Relaxed point defects in Sn3GeTe4 (R3m)

Each is one defect in a periodic cell, named by the atoms that it adds and removes. Nearby atoms may have rearranged, and its site needn't be the most stable one. Unless it was free, the lattice is the bulk crystal's, which may come from another functional.

Te in place of one Sn atom (Ge6Sn17Te25, charge +2), relaxed in r2SCAN+rVV10:
48
Lattice="0 -10.1835 -3.7037 0 0 11.111 -13.2288 -2.5459 -3.7037" pbc="T T T"
Te -11.009 -8.766 -5.012
Sn -11.168 -11.474 -3.83
Sn -6.725 -11.452 -3.849
Ge -13.141 -7.482 -3.752
Sn -8.769 -7.479 -3.563
Te -4.571 -10.581 -2.017
Te -9.029 -10.538 -2.035
Te -8.988 -2.951 -1.967
Te -4.67 -2.749 -1.897
Te -6.567 -6.216 -1.353
Te -1.989 -6.135 -1.411
Te -10.833 -6.248 -1.328
Sn -2.316 -8.841 -0.259
Sn -11.088 -8.927 -0.109
Sn -6.701 -8.902 -0.141
Ge -8.745 -4.969 -0.073
Sn -2.3 -1.253 -0.123
Ge -13.027 -12.6 -0.03
Sn -13.16 -4.93 0.118
Sn -4.369 -4.904 0.146
Te -4.548 -7.991 1.648
Te -0.224 -8.102 1.71
Te -0.152 -0.335 1.691
Te -8.932 -8.018 1.757
Te -10.81 -11.359 2.371
Te -6.565 -11.312 2.375
Te -10.918 -3.716 2.353
Te -6.404 -3.705 2.356
Te -2.155 -3.678 2.366
Ge -8.74 -10.071 3.639
Sn -11.024 -6.398 3.601
Sn -6.626 -6.354 3.613
Sn -2.277 -6.34 3.625
Ge -4.346 -2.409 3.601
Sn -13.193 -9.974 3.824
Sn -8.741 -2.345 3.826
Sn -4.406 -9.951 3.853
Te -8.895 -5.421 5.428
Te -0.073 -5.39 5.376
Te -4.498 -5.406 5.5
Te -13.208 -5.337 5.544
Te -6.441 -8.798 6.031
Te -2.186 -8.761 6.072
Te -1.936 -1.087 6.121
Ge -4.357 -7.503 7.326
Sn -11.115 -3.819 7.289
Sn -6.691 -3.82 7.284
Te -2.182 -3.583 7.386

Te in place of one Sn atom (Ge6Sn17Te25), relaxed in r2SCAN+rVV10:
48
Lattice="0 -10.1835 -3.7037 0 0 11.111 -13.2288 -2.5459 -3.7037" pbc="T T T"
Te -10.899 -8.739 -5.064
Sn -11.064 -11.424 -3.873
Sn -6.599 -11.372 -3.848
Ge -13.203 -7.524 -3.796
Sn -8.722 -7.431 -3.593
Te -8.905 -10.5 -2.086
Te -9.085 -3.004 -2.05
Te -4.523 -10.532 -1.964
Te -4.588 -3.042 -2.046
Te -13.19 -10.38 -1.882
Te -10.84 -6.255 -1.34
Te -6.571 -6.281 -1.269
Te -1.972 -6.438 -1.156
Sn -6.673 -8.964 -0.056
Sn -11.044 -8.893 -0.088
Ge -8.789 -4.977 -0.087
Sn -2.32 -1.183 -0.15
Ge -13.053 -12.461 -0.033
Sn -2.174 -9.067 0.247
Sn -4.302 -5.023 0.163
Sn -13.213 -4.877 0.165
Te -0.203 -0.287 1.674
Te -8.869 -7.999 1.833
Te -4.592 -8.002 1.787
Te -6.465 -3.72 2.281
Te -2.126 -3.652 2.307
Te -10.934 -3.61 2.395
Te -6.478 -11.367 2.458
Te -10.779 -11.278 2.45
Sn -2.244 -6.35 3.533
Sn -6.791 -6.406 3.554
Sn -11.2 -6.323 3.566
Ge -4.373 -2.496 3.57
Ge -8.679 -10.079 3.727
Sn -8.715 -2.332 3.832
Sn -4.229 -10.065 3.876
Sn -13.193 -9.897 3.899
Te -0.122 -5.381 5.333
Te -4.567 -5.348 5.321
Te -9.044 -5.393 5.358
Te -6.336 -8.695 6.089
Te -2.144 -8.622 6.112
Te -1.82 -1.05 6.14
Te -2.498 -4.234 7.236
Sn -11.253 -3.822 7.192
Ge -4.271 -7.268 7.298
Sn -6.766 -3.896 7.264
Te -0.358 -3.068 8.986

Te in place of one Sn atom (Ge6Sn17Te25, charge -2), loosely relaxed in r2SCAN+rVV10:
48
Lattice="0 -10.1835 -3.7037 0 0 11.111 -13.2288 -2.5459 -3.7037" pbc="T T T"
Te -11.045 -8.725 -5.075
Sn -10.952 -11.417 -3.816
Ge -4.564 -7.989 -3.687
Sn -8.769 -7.474 -3.634
Te -13.139 -10.432 -1.972
Te -4.487 -10.229 -1.874
Te -8.767 -2.797 -1.92
Te -8.946 -10.339 -1.832
Te -13.213 -2.765 -1.83
Te -4.495 -2.583 -1.609
Te -2.113 -6.191 -1.486
Te -6.516 -6.219 -1.365
Te -10.78 -6.197 -1.31
Ge -12.984 -12.532 -0.163
Ge -0.046 -4.898 -0.169
Sn -11.177 -8.882 -0.066
Sn -6.674 -8.882 -0.109
Sn -2.246 -8.865 -0.07
Ge -8.693 -4.885 -0.131
Sn -6.73 -1.396 0.014
Sn -2.19 -1.267 0.076
Sn -13.105 -4.891 0.237
Sn -4.317 -4.861 0.2
Te -4.543 -7.886 1.724
Te -9.076 -7.983 1.891
Te -10.982 -11.445 2.242
Te -10.844 -3.674 2.296
Te -6.681 -11.228 2.387
Te -2.024 -3.742 2.385
Te -6.157 -3.574 2.593
Sn -6.863 -6.311 3.371
Sn -2.156 -6.507 3.48
Ge -8.945 -10.139 3.635
Sn -11.142 -6.317 3.669
Sn -4.354 -9.97 3.774
Ge -3.979 -2.297 3.808
Sn -8.681 -2.307 3.875
Te -4.631 -6.065 5.283
Te -8.937 -5.352 5.422
Te -0.238 -5.414 5.427
Te -6.665 -9.004 5.874
Te -1.933 -0.997 6.018
Te -2.226 -8.891 6.074
Te -3.47 -3.691 6.163
Sn -11.151 -3.919 7.279
Sn -6.317 -3.653 7.351
Sn -0.064 -7.465 7.486
Te -0.14 -2.701 9.282

Te in place of one Sn atom (Ge6Sn17Te25, charge +1, atomic moments summing to 0.6 μB), relaxed in r2SCAN+rVV10:
48
Lattice="0 -10.1835 -3.7037 0 0 11.111 -13.2288 -2.5459 -3.7037" pbc="T T T"
Te -11.001 -8.75 -5.028
Sn -6.758 -11.464 -3.862
Sn -11.158 -11.453 -3.828
Ge -13.152 -7.472 -3.766
Sn -8.763 -7.473 -3.566
Te -4.634 -10.551 -1.975
Te -9.025 -10.507 -2.019
Te -8.981 -2.965 -1.932
Te -4.721 -2.72 -1.837
Te -6.543 -6.248 -1.354
Te -2.004 -6.09 -1.444
Te -10.819 -6.268 -1.324
Sn -2.334 -8.787 -0.286
Ge -13.021 -12.551 -0.078
Sn -11.069 -8.973 -0.133
Sn -6.725 -8.923 -0.114
Ge -8.729 -5.016 -0.064
Sn -2.329 -1.251 -0.078
Sn -13.161 -4.959 0.133
Sn -4.382 -4.867 0.138
Te -4.565 -7.993 1.665
Te -0.215 -8.04 1.669
Te -0.163 -0.315 1.737
Te -8.969 -8 1.811
Te -10.9 -3.695 2.341
Te -10.794 -11.369 2.404
Te -6.546 -11.321 2.38
Te -6.407 -3.704 2.364
Te -2.153 -3.685 2.361
Sn -11.057 -6.377 3.605
Sn -2.286 -6.367 3.587
Ge -4.359 -2.409 3.611
Ge -8.724 -10.07 3.656
Sn -6.617 -6.352 3.658
Sn -13.172 -9.968 3.793
Sn -8.728 -2.335 3.819
Sn -4.391 -9.959 3.867
Te -0.047 -5.486 5.273
Te -8.936 -5.399 5.422
Te -4.456 -5.381 5.514
Te -6.423 -8.778 6.048
Te -2.154 -8.777 6.069
Te -1.926 -1.035 6.096
Ge -4.329 -7.492 7.317
Sn -11.109 -3.825 7.341
Sn -6.666 -3.811 7.317
Te -2.056 -3.544 7.325
Te -0.006 -2.724 9.29
